Relaxed structures from a DFT study of P at the coincidence interface of Ir(111) with β-Si3N4(0001)

They can include metastable forms and reference structures, such as a clean host or a free molecule. Learned potentials proposed many of the starting structures, and made any amorphous part.

A periodic cell (Ir124N96PSi72), relaxed in r2SCAN with the first 67 atoms held:
293
Lattice="13.5935 0 0 -6.7967 11.7723 0 -0.6622 -0.2067 22.9038" pbc="T T T"
Ir -0.175 1.789 1.442
Ir 5.171 1.795 1.435
Ir 10.735 1.868 1.389
Ir 0.954 4.197 1.37
Ir -2.969 6.338 1.383
Ir -3.002 11.196 1.44
Ir -0.253 11.193 1.434
Ir 9.219 4.051 1.47
Ir 7.773 6.46 1.53
Ir -0.32 6.565 1.455
Ir 2.485 6.605 1.521
Ir 5.256 11.116 1.526
Ir -1.621 4.132 1.635
Ir 3.691 4.161 1.587
Ir 6.486 4.155 1.584
Ir -4.312 8.729 1.578
Ir 1.13 8.877 1.57
Ir 3.842 8.855 1.643
Ir -5.702 11.151 1.582
Ir 2.544 11.29 1.57
Ir 2.469 1.737 1.694
Ir 7.839 1.787 1.68
Ir 5.148 6.513 1.658
Ir 6.515 8.815 1.656
Ir -1.596 8.893 1.679
Si 2.797 -0.15 20.997
N 4.523 0.003 20.964
N 11.264 1.145 21
N 2.027 1.412 20.97
N 6.979 1.462 20.963
Si 5.244 1.575 20.997
N 0.154 5.288 21.009
N 8.917 5.367 21.014
N -2.249 8.92 20.965
N 1.953 9.21 21.017
N 6.962 9.413 21.047
Si -1.275 10.36 20.984
Si -1.239 2.528 21.108
Si 9.57 3.732 21.108
N 4.636 4.958 21.062
Si -1.589 5.54 21.111
Si 5.614 6.447 21.135
Si 2.742 7.613 21.112
Si 5.185 9.518 21.121
N -2.284 3.933 21.216
N 4.514 7.858 21.194
N 8.872 -0.081 22.366
Si 10.645 0.282 22.378
Si 7.887 1.444 22.43
Si 1.595 2.211 22.436
N 4.719 2.359 22.413
N 2.426 3.825 22.381
Si 4.23 4.003 22.446
Si 1.222 5.179 22.379
Si 8.481 6.345 22.387
N 6.786 6.453 22.375
N 2.162 6.594 22.355
N -4.546 8.063 22.375
Si -2.733 8.147 22.429
Si -5.604 9.538 22.435
Si 1.342 10.043 22.408
N -0.333 10.408 22.403
N 4.593 10.528 22.363
N -4.419 10.777 22.409
N -0.151 2.511 22.5
N 9.013 2.805 22.5
N -2.12 6.487 22.5
Ir 11.969 1.022 3.646
Ir 1.07 5.695 3.646
Ir 9.265 5.685 3.648
Ir 3.855 0.968 3.749
Ir 6.487 0.968 3.744
Ir 5.139 3.342 3.747
Ir -4.337 10.385 3.744
Ir 1.101 10.444 3.743
Ir -1.628 10.461 3.744
Ir 1.063 0.988 3.793
Ir 9.264 1.03 3.815
Ir -0.264 3.336 3.784
Ir 2.423 3.34 3.828
Ir 7.893 3.367 3.788
Ir 10.613 3.362 3.807
Ir -1.622 5.695 3.784
Ir 3.769 5.708 3.782
Ir 6.518 5.685 3.791
Ir -2.979 8.025 3.802
Ir 7.898 8.026 3.768
Ir -0.255 8.052 3.772
Ir 2.433 8.076 3.77
Ir 5.16 8.061 3.828
Ir 3.831 10.449 3.766
Ir 6.542 10.417 3.8
Ir 2.41 0.21 5.949
Ir 7.886 0.224 5.945
Ir -1.615 7.243 5.939
Ir -2.999 9.609 5.944
Ir -0.304 0.204 6
Ir 5.162 0.209 6.009
Ir 10.612 0.2 5.984
Ir -1.641 2.543 5.978
Ir 1.073 2.549 6.01
Ir 3.802 2.549 5.985
Ir 6.536 2.558 5.969
Ir 9.252 2.589 6
Ir -3.005 4.935 5.99
Ir -0.258 4.901 5.959
Ir 2.442 4.925 5.971
Ir 5.139 4.899 5.973
Ir 7.872 4.934 5.994
Ir -4.378 7.266 5.956
Ir 1.109 7.266 5.972
Ir 3.783 7.28 6.017
Ir 6.513 7.261 6.017
Ir -5.712 9.625 5.98
Ir -0.27 9.635 5.962
Ir 2.434 9.634 5.975
Ir 5.162 9.63 6.034
Ir -0.267 6.472 8.127
Ir -1.623 8.817 8.138
Ir -3.049 11.171 8.095
Ir 2.46 1.742 8.238
Ir 5.181 1.797 8.18
Ir 7.913 1.787 8.181
Ir 10.629 1.785 8.222
Ir -1.619 4.134 8.152
Ir 1.08 4.14 8.192
Ir 3.783 4.131 8.185
Ir 6.515 4.124 8.186
Ir 9.248 4.158 8.223
Ir -3.062 6.528 8.183
Ir 5.134 6.461 8.193
Ir -4.381 8.814 8.235
Ir 1.085 8.823 8.159
Ir 3.758 8.845 8.21
Ir 6.502 8.841 8.228
Ir -5.754 11.229 8.198
Ir -0.227 11.211 8.228
Ir 2.44 11.188 8.167
Ir -0.289 1.746 8.255
Ir 2.411 6.483 8.348
Ir 7.887 6.517 8.269
Ir 5.138 11.165 8.334
P -1.683 10.382 9.882
Ir -1.697 5.822 10.24
Ir 9.278 0.973 10.312
Ir 2.422 3.348 10.33
Ir -0.248 7.924 10.298
Ir 5.049 7.996 10.334
Ir 4.063 0.711 10.362
Ir 6.742 1.108 10.435
Ir 5.146 3.236 10.422
Ir -0.248 3.253 10.403
Ir 7.945 3.398 10.424
Ir 10.665 3.415 10.425
Ir 6.511 5.682 10.383
Ir -4.477 10.441 10.354
Ir 11.879 0.937 10.48
Ir 1.179 1.047 10.506
Ir 3.806 5.548 10.487
Ir 9.213 5.812 10.502
Ir 7.83 8.106 10.514
Ir -2.856 8.374 10.532
Ir 6.522 10.419 10.537
Ir 0.957 5.602 10.552
Ir 3.663 10.348 10.643
Ir 2.299 8.021 10.684
Ir 0.621 10.37 10.709
N 2.076 9.667 11.997
N 4.489 0.107 12.394
Si 5.218 1.819 12.42
N -2.137 8.958 12.437
N 7.019 9.293 12.358
Si 5.241 9.531 12.427
Si -1.104 10.376 12.419
Si -4.09 11.537 12.431
N 11.607 1.093 12.505
N 1.848 1.262 12.48
N 6.867 1.401 12.516
Si -1.147 2.579 12.493
Si 9.407 3.776 12.462
N -2.368 3.874 12.51
N 0.177 5.422 12.515
N 9.02 5.432 12.519
Si -1.545 5.528 12.489
Si 5.815 6.331 12.475
Si 3.24 6.91 12.509
N 4.786 7.83 12.47
N 4.285 5.412 12.648
N 9.117 0.064 13.705
Si 1.609 10.227 13.701
Si 10.891 0.227 13.786
Si 7.996 1.437 13.792
Si 1.518 2.297 13.81
N 2.233 3.921 13.766
N -4.491 7.906 13.777
Si -2.727 8.078 13.797
Si -5.541 9.308 13.793
N -0.193 2.601 13.937
N 4.716 2.615 13.877
N 8.986 2.89 13.884
Si 3.943 4.187 13.879
Si 1.183 5.343 13.87
Si 8.445 6.287 13.867
N -2.054 6.441 13.886
N 6.684 6.356 13.947
N 2.264 6.752 13.918
N -0.153 10.349 13.87
N 4.772 10.363 13.871
N -4.512 10.702 13.891
N 4.549 0.03 15.215
N 4.549 7.852 15.249
N 2.068 9.32 15.184
N 11.357 1.061 15.275
N 2.033 1.451 15.276
N 7.021 1.464 15.27
Si 5.26 1.666 15.269
Si -1.223 2.517 15.323
Si 9.555 3.759 15.305
N -2.275 3.943 15.285
N 4.53 4.999 15.325
N 0.209 5.398 15.322
N 8.875 5.39 15.321
Si -1.556 5.571 15.317
Si 5.598 6.414 15.327
Si 2.772 7.692 15.281
N -2.227 8.908 15.275
N 7.036 9.303 15.252
Si 5.274 9.478 15.289
Si -1.197 10.353 15.274
Si -4.021 11.61 15.284
N 9.07 0.017 16.678
Si 10.837 0.198 16.699
Si 8.019 1.452 16.699
Si 1.542 2.325 16.711
N 4.771 2.518 16.719
N 9.05 2.9 16.744
N 2.264 3.953 16.722
Si 4.031 4.132 16.748
Si 1.22 5.394 16.734
Si 8.35 6.245 16.74
N 2.245 6.851 16.73
N -4.529 7.869 16.716
Si -2.762 8.055 16.703
Si -5.574 9.301 16.706
Si 1.561 10.167 16.662
N -0.208 10.329 16.707
N 4.774 10.348 16.724
N -4.543 10.749 16.715
N -0.228 2.495 16.759
N -2.036 6.434 16.754
N 6.577 6.41 16.767
N 4.531 0.011 18.121
N 11.339 1.049 18.149
N 2.021 1.452 18.148
N 7.025 1.467 18.138
Si 5.251 1.635 18.144
N -2.254 8.898 18.144
N 2.033 9.298 18.126
Si -1.218 10.347 18.135
Si -4.036 11.601 18.147
Si -1.228 2.499 18.193
Si 9.557 3.753 18.191
N -2.271 3.937 18.212
N 4.543 4.984 18.189
N 0.219 5.401 18.168
N 8.819 5.367 18.176
Si -1.55 5.561 18.193
Si 5.575 6.433 18.205
Si 2.764 7.679 18.178
N 4.528 7.863 18.196
N 7.014 9.32 18.153
Si 5.244 9.486 18.179
N 9.058 0.005 19.616
Si 10.824 0.197 19.582
Si 8.019 1.451 19.573
Si 1.526 2.322 19.582
N -0.246 2.485 19.64
N 4.754 2.499 19.581
N 9.047 2.901 19.633
N 2.26 3.946 19.643
Si 4.043 4.122 19.622
Si 1.207 5.381 19.599
Si 8.327 6.234 19.605
N -2.041 6.418 19.637
N 6.568 6.433 19.637
N 2.257 6.808 19.609
N -4.553 7.862 19.634
Si -2.779 8.036 19.574
Si -5.6 9.315 19.604
Si 1.53 10.147 19.574
N -0.228 10.335 19.568
N 4.737 10.348 19.613
N -4.549 10.74 19.578

A slab (Ir125N96PSi72), relaxed in r2SCAN with the first 67 atoms held:
294
Lattice="13.5935 0 0 -6.7967 11.7723 0 0 0 34.08" pbc="T T F"
N 4.512 0.007 15.265
N 11.263 1.143 15.309
N 2.021 1.412 15.267
N 6.974 1.462 15.267
Si 5.238 1.579 15.294
N 4.63 4.959 15.343
N 0.153 5.286 15.309
N 8.916 5.365 15.309
N -2.256 8.92 15.267
N 1.944 9.202 15.343
N 6.962 9.406 15.343
Si -1.286 10.365 15.294
Si -4.009 11.622 15.294
Si -1.24 2.526 15.41
Si 9.57 3.73 15.41
Si -1.59 5.539 15.41
Si 5.612 6.444 15.424
Si 2.74 7.608 15.424
Si 5.184 9.514 15.424
N 11.308 3.931 15.517
N 4.512 7.856 15.495
Si 10.638 0.276 16.682
Si 7.883 1.437 16.733
Si 1.588 2.211 16.733
N 4.718 2.366 16.71
N 2.419 3.825 16.675
Si 4.221 4.007 16.731
Si 1.216 5.178 16.682
Si 8.479 6.34 16.682
N 6.784 6.451 16.665
N 2.16 6.59 16.665
N -4.545 8.058 16.675
Si -2.731 8.146 16.733
Si 7.99 9.528 16.731
Si 1.325 10.032 16.731
N -0.345 10.422 16.71
N 4.593 10.525 16.665
N -4.431 10.778 16.71
N 2.068 11.683 16.675
N -0.155 2.509 16.801
N 9.012 2.798 16.801
N -2.118 6.487 16.801
Ir 4.514 1.592 18.641
Ir 10.074 1.666 18.585
Ir 0.295 3.995 18.585
Ir 9.963 6.134 18.585
Ir -3.658 10.989 18.641
Ir -0.913 10.986 18.641
Ir -0.835 1.588 18.661
Ir 8.554 3.848 18.661
Ir 7.115 6.255 18.73
Ir -0.98 6.359 18.661
Ir 1.825 6.401 18.73
Ir 4.596 10.91 18.73
Ir 11.308 3.931 18.84
Ir 3.032 3.961 18.783
Ir 5.827 3.951 18.783
Ir 8.624 8.521 18.783
Ir 0.473 8.669 18.783
Ir 7.236 10.947 18.783
Ir 1.879 11.084 18.783
Ir 1.815 1.53 18.889
Ir 7.179 1.582 18.889
Ir 4.49 6.31 18.857
Ir 3.184 8.647 18.857
Ir 5.862 8.61 18.857
Ir -2.255 8.682 18.889
N 4.512 0.007 6.5
N 11.309 3.931 6.519
N 4.512 7.856 6.519
N 11.291 1.085 6.721
N 2.058 1.45 6.713
N 6.989 1.411 6.713
N 4.492 5.014 6.718
N 0.189 5.34 6.721
N 8.852 5.369 6.721
N -2.307 8.933 6.713
N 2.061 9.293 6.717
N 6.983 9.259 6.717
Si 2.811 0.054 6.941
Si 5.403 1.457 6.941
Si -1.474 10.283 6.941
Si 12.12 2.436 6.957
Si 9.608 3.977 6.957
Si -1.395 5.381 6.957
Si 5.325 6.362 6.956
Si 2.812 7.899 6.956
Si 5.399 9.306 6.956
N 9.045 0.006 8.084
Si 10.8 0.193 8.062
Si 8.006 1.433 8.055
Si 1.531 2.321 8.055
N 4.71 2.466 8.139
N 2.247 3.933 8.084
Si 4.002 4.121 8.058
Si 1.207 5.36 8.062
Si 8.326 6.241 8.062
N 9.041 7.855 8.084
Si -2.798 8.041 8.055
Si 8.001 9.281 8.057
Si 1.533 10.165 8.058
N -0.255 10.379 8.139
N -4.513 10.722 8.139
N -0.256 2.537 8.156
N 9.087 2.872 8.156
N -2.091 6.386 8.156
N 6.541 6.459 8.157
N 2.288 6.797 8.157
N 4.707 10.311 8.157
N 4.512 0.007 9.528
N 11.335 1.014 9.581
N 1.974 1.447 9.571
N 7.029 1.486 9.571
Si 5.262 1.638 9.602
Si -1.248 2.469 9.624
Si 9.523 3.765 9.624
N 11.309 3.931 9.559
N 4.535 4.943 9.578
N 0.229 5.412 9.581
N 8.769 5.368 9.581
Si -1.536 5.561 9.624
Si 5.549 6.394 9.624
Si 2.728 7.689 9.624
N 4.512 7.856 9.558
N -2.263 8.861 9.57
N 1.978 9.292 9.578
N 7.023 9.332 9.578
Si 5.26 9.484 9.624
Si -1.247 10.314 9.602
Si -4.072 11.614 9.602
N 9.046 0.005 11.025
Si 10.808 0.187 11.015
Si 8.009 1.441 11.005
Si 1.522 2.319 11.005
N -0.251 2.49 11.048
N 4.749 2.501 11.02
N 9.043 2.891 11.048
N 2.247 3.935 11.025
Si 4.01 4.12 11.015
Si 1.208 5.37 11.015
Si 8.316 6.237 11.015
N -2.053 6.414 11.048
N 6.546 6.411 11.046
N 2.244 6.816 11.046
N 9.04 7.854 11.025
Si -2.792 8.035 11.005
Si 7.998 9.288 11.015
Si 1.528 10.158 11.015
N -0.244 10.328 11.02
N 4.746 10.34 11.046
N -4.562 10.738 11.02
N 4.512 0.007 12.427
N 2 1.444 12.444
N 7.012 1.465 12.444
N -2.273 8.886 12.444
N 11.325 1.044 12.458
Si 5.239 1.629 12.451
Si -1.246 2.493 12.494
Si 9.543 3.751 12.494
N 11.309 3.931 12.507
N 4.529 4.974 12.464
N 0.208 5.39 12.458
N 8.799 5.361 12.458
Si -1.558 5.55 12.493
Si 5.557 6.423 12.495
Si 2.749 7.667 12.495
N 4.512 7.856 12.5
N 2.008 9.281 12.464
N 6.999 9.311 12.464
Si 5.23 9.477 12.495
Si -1.243 10.34 12.451
Si -4.052 11.598 12.451
Si 10.815 0.194 13.895
Si 8.011 1.446 13.879
Si 1.517 2.318 13.879
N -0.255 2.484 13.935
N 4.744 2.499 13.878
N 9.041 2.897 13.935
N 2.251 3.941 13.936
Si 4.031 4.121 13.905
Si 1.199 5.372 13.895
Si 8.319 6.228 13.895
N -2.046 6.413 13.935
N 6.559 6.425 13.921
N 2.25 6.798 13.921
N 9.033 7.855 13.936
Si -2.789 8.03 13.879
Si 7.987 9.307 13.905
Si 1.518 10.139 13.905
N -0.243 10.333 13.878
N 4.727 10.344 13.921
N -4.558 10.734 13.878
N 2.252 11.771 13.936
Ir 11.318 0.818 20.843
Ir 0.405 5.487 20.846
Ir 8.61 5.474 20.845
Ir 3.199 0.765 20.949
Ir 0.424 0.786 20.996
Ir 5.829 0.766 20.952
Ir 8.603 0.819 21.021
Ir -0.931 3.137 21.003
Ir 1.763 3.137 21.018
Ir 4.487 3.136 20.957
Ir 9.948 3.147 21.002
Ir 7.237 3.154 20.996
Ir -2.279 5.495 21.004
Ir 3.116 5.492 20.971
Ir 5.866 5.466 20.985
Ir -3.625 7.824 21.02
Ir -0.918 7.838 20.995
Ir 7.251 7.817 20.971
Ir 1.773 7.87 20.983
Ir 4.514 7.851 21.019
Ir -4.985 10.186 20.954
Ir 0.444 10.233 20.955
Ir 3.172 10.243 20.971
Ir 5.9 10.216 20.985
Ir -2.284 10.26 20.953
Ir 1.792 0.001 23.196
Ir 4.512 0.002 23.214
Ir 7.231 0.005 23.174
Ir 9.954 -0.001 23.189
Ir 0.424 2.352 23.203
Ir 3.15 2.354 23.18
Ir 5.87 2.361 23.201
Ir 8.59 2.372 23.204
Ir 11.303 2.354 23.187
Ir -0.918 4.709 23.184
Ir 1.789 4.724 23.182
Ir 4.497 4.709 23.189
Ir 7.225 4.725 23.2
Ir 9.951 4.722 23.18
Ir -2.273 7.061 23.205
Ir 0.449 7.071 23.198
Ir 3.139 7.078 23.189
Ir 5.869 7.053 23.193
Ir 8.587 7.064 23.186
Ir -3.638 9.418 23.178
Ir -0.92 9.419 23.198
Ir 1.795 9.436 23.186
Ir 4.525 9.424 23.194
Ir 7.244 9.412 23.186
Ir 5.867 11.763 23.192
Ir 1.795 1.573 25.409
Ir 4.515 1.578 25.396
Ir 7.222 1.585 25.414
Ir 9.95 1.582 25.388
Ir 12.665 1.573 25.399
Ir 0.43 3.928 25.391
Ir 3.15 3.932 25.397
Ir 5.871 3.931 25.394
Ir 8.582 3.937 25.405
Ir 11.308 3.927 25.403
Ir -0.921 6.281 25.398
Ir 1.791 6.278 25.402
Ir 4.512 6.273 25.405
Ir 7.232 6.268 25.408
Ir 9.951 6.275 25.392
Ir -2.28 8.638 25.407
Ir 0.437 8.637 25.397
Ir 3.156 8.638 25.4
Ir 5.874 8.632 25.399
Ir 8.595 8.627 25.395
Ir -3.638 10.991 25.391
Ir -0.925 11.002 25.388
Ir 1.797 11.004 25.395
Ir 4.514 10.998 25.399
Ir 7.231 10.991 25.396
Ir 0.431 0.781 27.578
Ir 3.152 0.781 27.576
Ir 5.87 0.751 27.569
Ir 8.596 0.788 27.574
Ir 11.311 0.784 27.57
Ir -0.928 3.146 27.572
Ir 1.778 3.137 27.574
Ir 4.455 3.108 27.642
Ir 9.962 3.143 27.579
Ir -2.277 5.491 27.575
Ir 0.433 5.495 27.573
Ir 3.12 5.518 27.564
Ir 8.624 5.521 27.571
Ir -3.634 7.854 27.571
Ir -0.926 7.856 27.574
Ir 1.787 7.857 27.573
Ir 4.51 7.86 27.574
Ir 7.235 7.854 27.567
Ir -5.007 10.207 27.556
Ir -2.286 10.203 27.575
Ir 0.44 10.199 27.557
Ir 3.155 10.21 27.564
Ir 5.876 10.217 27.57
Ir 7.291 3.109 27.663
Ir 5.869 5.563 27.663
P 5.866 3.922 29.263

A slab (Ir125N96PSi72), relaxed in r2SCAN with the first 67 atoms held:
294
Lattice="13.5935 0 0 -6.7967 11.7723 0 0 0 34.08" pbc="T T F"
N 4.512 0.007 15.265
N 11.263 1.143 15.309
N 2.021 1.412 15.267
N 6.974 1.462 15.267
Si 5.238 1.579 15.294
N 4.63 4.959 15.343
N 0.153 5.286 15.309
N 8.916 5.365 15.309
N -2.256 8.92 15.267
N 1.944 9.202 15.343
N 6.962 9.406 15.343
Si -1.286 10.365 15.294
Si -4.009 11.622 15.294
Si -1.24 2.526 15.41
Si 9.57 3.73 15.41
Si -1.59 5.539 15.41
Si 5.612 6.444 15.424
Si 2.74 7.608 15.424
Si 5.184 9.514 15.424
N 11.308 3.931 15.517
N 4.512 7.856 15.495
Si 10.638 0.276 16.682
Si 7.883 1.437 16.733
Si 1.588 2.211 16.733
N 4.718 2.366 16.71
N 2.419 3.825 16.675
Si 4.221 4.007 16.731
Si 1.216 5.178 16.682
Si 8.479 6.34 16.682
N 6.784 6.451 16.665
N 2.16 6.59 16.665
N -4.545 8.058 16.675
Si -2.731 8.146 16.733
Si 7.99 9.528 16.731
Si 1.325 10.032 16.731
N -0.345 10.422 16.71
N 4.593 10.525 16.665
N -4.431 10.778 16.71
N 2.068 11.683 16.675
N -0.155 2.509 16.801
N 9.012 2.798 16.801
N -2.118 6.487 16.801
Ir 4.514 1.592 18.641
Ir 10.074 1.666 18.585
Ir 0.295 3.995 18.585
Ir 9.963 6.134 18.585
Ir -3.658 10.989 18.641
Ir -0.913 10.986 18.641
Ir -0.835 1.588 18.661
Ir 8.554 3.848 18.661
Ir 7.115 6.255 18.73
Ir -0.98 6.359 18.661
Ir 1.825 6.401 18.73
Ir 4.596 10.91 18.73
Ir 11.308 3.931 18.84
Ir 3.032 3.961 18.783
Ir 5.827 3.951 18.783
Ir 8.624 8.521 18.783
Ir 0.473 8.669 18.783
Ir 7.236 10.947 18.783
Ir 1.879 11.084 18.783
Ir 1.815 1.53 18.889
Ir 7.179 1.582 18.889
Ir 4.49 6.31 18.857
Ir 3.184 8.647 18.857
Ir 5.862 8.61 18.857
Ir -2.255 8.682 18.889
N 4.512 0.007 6.501
N 11.309 3.932 6.52
N 4.512 7.856 6.519
N 11.292 1.085 6.722
N 2.057 1.45 6.714
N 6.988 1.412 6.714
N 4.493 5.014 6.718
N 0.189 5.34 6.722
N 8.852 5.369 6.722
N -2.306 8.933 6.714
N 2.061 9.293 6.718
N 6.983 9.259 6.718
Si 2.811 0.054 6.942
Si 5.403 1.458 6.942
Si -1.474 10.283 6.942
Si 12.12 2.436 6.958
Si 9.608 3.977 6.958
Si -1.396 5.381 6.957
Si 5.325 6.362 6.957
Si 2.812 7.898 6.957
Si 5.399 9.306 6.957
N 9.045 0.006 8.084
Si 10.8 0.193 8.062
Si 8.006 1.433 8.055
Si 1.531 2.321 8.055
N 4.71 2.466 8.139
N 2.247 3.933 8.084
Si 4.002 4.121 8.058
Si 1.207 5.36 8.062
Si 8.326 6.241 8.062
N 9.041 7.854 8.084
Si -2.797 8.041 8.055
Si 8.001 9.281 8.058
Si 1.533 10.165 8.058
N -0.254 10.379 8.139
N -4.512 10.722 8.139
N -0.256 2.537 8.157
N 9.087 2.872 8.157
N -2.091 6.386 8.156
N 6.541 6.459 8.157
N 2.288 6.797 8.157
N 4.707 10.311 8.157
N 4.512 0.007 9.529
N 11.334 1.014 9.581
N 1.974 1.448 9.571
N 7.029 1.485 9.571
Si 5.262 1.638 9.603
Si -1.248 2.469 9.625
Si 9.524 3.765 9.625
N 11.309 3.932 9.559
N 4.535 4.943 9.579
N 0.229 5.412 9.581
N 8.77 5.368 9.581
Si -1.536 5.561 9.625
Si 5.549 6.394 9.624
Si 2.728 7.689 9.624
N 4.512 7.856 9.558
N -2.263 8.861 9.571
N 1.979 9.292 9.579
N 7.023 9.331 9.579
Si 5.26 9.484 9.624
Si -1.247 10.314 9.603
Si -4.072 11.614 9.603
N 9.046 0.005 11.026
Si 10.808 0.187 11.016
Si 8.008 1.441 11.005
Si 1.522 2.319 11.005
N -0.25 2.49 11.048
N 4.749 2.501 11.02
N 9.043 2.891 11.048
N 2.247 3.935 11.026
Si 4.01 4.12 11.016
Si 1.208 5.37 11.016
Si 8.316 6.237 11.016
N -2.053 6.414 11.048
N 6.546 6.411 11.047
N 2.244 6.816 11.047
N 9.04 7.854 11.026
Si -2.792 8.035 11.005
Si 7.998 9.288 11.016
Si 1.528 10.158 11.016
N -0.244 10.328 11.02
N 4.746 10.34 11.047
N -4.563 10.738 11.02
N 4.512 0.007 12.428
N 2 1.443 12.445
N 7.012 1.465 12.445
N -2.272 8.886 12.445
N 11.325 1.043 12.459
Si 5.238 1.629 12.451
Si -1.246 2.493 12.494
Si 9.543 3.751 12.494
N 11.309 3.932 12.507
N 4.529 4.974 12.465
N 0.208 5.39 12.459
N 8.799 5.361 12.459
Si -1.558 5.551 12.494
Si 5.557 6.423 12.495
Si 2.749 7.667 12.495
N 4.512 7.856 12.5
N 2.008 9.281 12.465
N 6.999 9.311 12.465
Si 5.23 9.477 12.495
Si -1.243 10.34 12.451
Si -4.052 11.598 12.451
Si 10.815 0.194 13.895
Si 8.011 1.446 13.879
Si 1.517 2.318 13.879
N -0.255 2.484 13.935
N 4.743 2.499 13.879
N 9.041 2.897 13.935
N 2.251 3.941 13.936
Si 4.031 4.121 13.905
Si 1.199 5.372 13.895
Si 8.319 6.228 13.895
N -2.047 6.413 13.935
N 6.559 6.425 13.922
N 2.25 6.797 13.922
N 9.033 7.855 13.936
Si -2.789 8.03 13.879
Si 7.987 9.307 13.905
Si 1.518 10.139 13.905
N -0.243 10.334 13.878
N 4.727 10.344 13.922
N -4.558 10.734 13.878
N 2.252 11.771 13.936
Ir 11.317 0.818 20.84
Ir 0.405 5.488 20.842
Ir 8.612 5.476 20.842
Ir 0.426 0.783 20.997
Ir 3.199 0.763 20.956
Ir 5.828 0.762 20.957
Ir 8.598 0.814 21.023
Ir -0.93 3.137 21.007
Ir 1.768 3.135 21.02
Ir 4.486 3.135 20.954
Ir 9.948 3.146 21.008
Ir 7.233 3.153 20.995
Ir -2.279 5.496 21.006
Ir 3.112 5.494 20.971
Ir 5.867 5.466 20.983
Ir -3.624 7.829 21.02
Ir -0.918 7.844 20.997
Ir 7.252 7.818 20.97
Ir 1.773 7.871 20.982
Ir 4.512 7.851 21.018
Ir -4.984 10.185 20.952
Ir 0.443 10.232 20.953
Ir 3.171 10.242 20.972
Ir 5.9 10.216 20.984
Ir -2.285 10.258 20.958
Ir 4.513 0.002 23.235
Ir 7.229 0.007 23.184
Ir 11.303 2.35 23.187
Ir 0.412 2.357 23.189
Ir 3.152 2.353 23.185
Ir 5.867 2.362 23.202
Ir 8.602 2.378 23.191
Ir -0.916 4.71 23.184
Ir 1.794 4.719 23.188
Ir 4.5 4.705 23.184
Ir 7.221 4.722 23.195
Ir 9.946 4.721 23.184
Ir -2.272 7.046 23.191
Ir 0.449 7.069 23.196
Ir 3.142 7.076 23.192
Ir 5.869 7.053 23.192
Ir 8.584 7.062 23.189
Ir -3.639 9.42 23.183
Ir -0.919 9.422 23.202
Ir 1.794 9.436 23.185
Ir 4.527 9.425 23.193
Ir 7.244 9.414 23.185
Ir -5.005 11.771 23.202
Ir 3.157 11.771 23.189
Ir 5.869 11.761 23.195
Ir 1.784 1.574 25.388
Ir 4.507 1.561 25.412
Ir 7.236 1.581 25.388
Ir 9.95 1.58 25.39
Ir 12.669 1.572 25.401
Ir 0.428 3.925 25.389
Ir 3.143 3.921 25.397
Ir 5.871 3.925 25.404
Ir 8.589 3.929 25.401
Ir 11.309 3.928 25.4
Ir -0.922 6.283 25.401
Ir 1.787 6.281 25.4
Ir 4.511 6.281 25.397
Ir 7.236 6.277 25.4
Ir 9.955 6.279 25.391
Ir -2.28 8.627 25.388
Ir 0.431 8.639 25.404
Ir 3.153 8.639 25.395
Ir 5.875 8.636 25.396
Ir 8.603 8.632 25.397
Ir -3.631 10.993 25.413
Ir -0.932 11.004 25.413
Ir 1.793 11.004 25.396
Ir 4.514 10.999 25.401
Ir 7.234 10.993 25.402
Ir 0.438 0.787 27.576
Ir 8.588 0.797 27.568
Ir 11.305 0.786 27.57
Ir -0.933 3.148 27.573
Ir 1.787 3.133 27.565
Ir 7.228 3.138 27.572
Ir 9.959 3.148 27.574
Ir 4.512 3.189 27.564
Ir -2.284 5.487 27.573
Ir 0.439 5.493 27.572
Ir 3.147 5.502 27.565
Ir 5.875 5.499 27.572
Ir 8.592 5.501 27.572
Ir 1.792 7.846 27.573
Ir 7.231 7.843 27.566
Ir -3.633 7.851 27.565
Ir -0.93 7.857 27.571
Ir 4.513 7.852 27.571
Ir -5.046 10.184 27.565
Ir 0.479 10.184 27.565
Ir 3.16 10.209 27.566
Ir 5.869 10.21 27.572
Ir 3.128 0.805 27.674
Ir 5.9 0.801 27.675
Ir -2.285 10.174 27.674
P 4.512 0.002 29.322
